Relaxed structures: CoRh3As4P4

In CoRh3As4P4, every As atom was replaced by Sb or Bi. Each began in the structure of CoRh3As4P4, and the atoms and the lattice relaxed within its symmetry.

CoRh3As4P4 (P1), relaxed in r2SCAN (VASP):
12
Lattice="5.8906 -0.0017 -0.0309 -0.0018 5.8854 -0.0016 -2.3151 -0.0008 5.4702" pbc="T T T"
As 1.667 3.71 0.762
P 4.592 5.145 0.975
Co 0.796 0.058 1.13
Rh 3.937 2.991 1.567
P 0.21 2.133 1.736
As 3 0.708 1.926
As 0.515 5.175 3.426
P 3.379 3.697 3.695
Rh -0.354 2.883 3.871
Rh 2.773 5.836 4.304
P -0.965 0.739 4.542
As 1.892 2.222 4.693

CoRh3As4P4 (P1), relaxed in PBEsol (GPAW):
12
Lattice="5.8658 -0.0025 -0.0454 -0.0026 5.865 -0.0014 -2.3188 -0.0003 5.4524" pbc="T T T"
As 1.658 3.712 0.745
P 4.569 5.118 0.967
Co 0.791 0.055 1.116
Rh 3.91 2.979 1.556
P 0.205 2.111 1.722
As 2.972 0.714 1.919
As 0.513 5.149 3.396
P 3.353 3.693 3.676
Rh -0.358 2.875 3.848
Rh 2.749 5.817 4.286
P -0.965 0.746 4.525
As 1.869 2.204 4.678

CoRh3Sb4P4 (P1), relaxed in PBEsol (GPAW):
12
Lattice="6.1563 -0.0002 -0.0768 -0.0002 6.1041 -0.0001 -2.4612 0 5.663" pbc="T T T"
Sb 1.737 3.859 0.782
P 4.866 5.283 0.933
Co 0.751 0.106 1.128
Rh 4.163 3.149 1.614
P 0.129 2.143 1.829
Sb 3.116 0.754 1.954
Sb 0.52 5.356 3.551
P 3.58 3.897 3.744
Rh -0.457 2.944 3.97
Rh 2.933 6.011 4.454
P -1.114 0.829 4.745
Sb 1.943 2.293 4.813

CoRh3Bi4P4 (P1), relaxed in PBEsol (GPAW):
12
Lattice="6.3181 0.0009 -0.0685 0.0008 6.2323 0.0004 -2.5164 0 5.7787" pbc="T T T"
Bi 1.777 3.935 0.827
P 5.046 5.366 0.923
Co 0.707 0.156 1.138
Rh 4.336 3.263 1.664
P 0.08 2.15 1.907
Bi 3.209 0.776 1.971
Bi 0.536 5.466 3.663
P 3.734 4.014 3.783
Rh -0.521 2.954 4.04
Rh 3.083 6.093 4.569
P -1.181 0.882 4.894
Bi 2.01 2.342 4.885

CoRh3Sb4P4 (P1), held on the lattice of CoRh3As4P4, relaxed in r2SCAN (VASP):
12
Lattice="5.8918 -0.0017 -0.0316 -0.0017 5.8847 -0.0013 -2.3161 -0.0005 5.4713" pbc="T T T"
Sb 1.669 3.737 0.749
P 4.645 5.095 0.959
Co 0.741 0.097 1.087
Rh 3.981 3.033 1.604
P 0.16 2.059 1.752
Sb 2.979 0.734 1.93
Sb 0.527 5.156 3.417
P 3.432 3.756 3.669
Rh -0.397 2.837 3.831
Rh 2.825 5.795 4.349
P -1.007 0.795 4.585
Sb 1.888 2.202 4.698

CoRh3Sb4P4 (P1), held on the lattice of CoRh3As4P4, relaxed in PBEsol (GPAW):
12
Lattice="5.8671 -0.0025 -0.0458 -0.0025 5.8637 -0.0011 -2.3198 -0.0001 5.4535" pbc="T T T"
Sb 1.654 3.729 0.74
P 4.616 5.072 0.947
Co 0.737 0.093 1.081
Rh 3.957 3.022 1.587
P 0.158 2.044 1.742
Sb 2.962 0.734 1.915
Sb 0.514 5.135 3.4
P 3.402 3.748 3.646
Rh -0.403 2.827 3.814
Rh 2.803 5.775 4.326
P -1.005 0.798 4.568
Sb 1.873 2.191 4.674
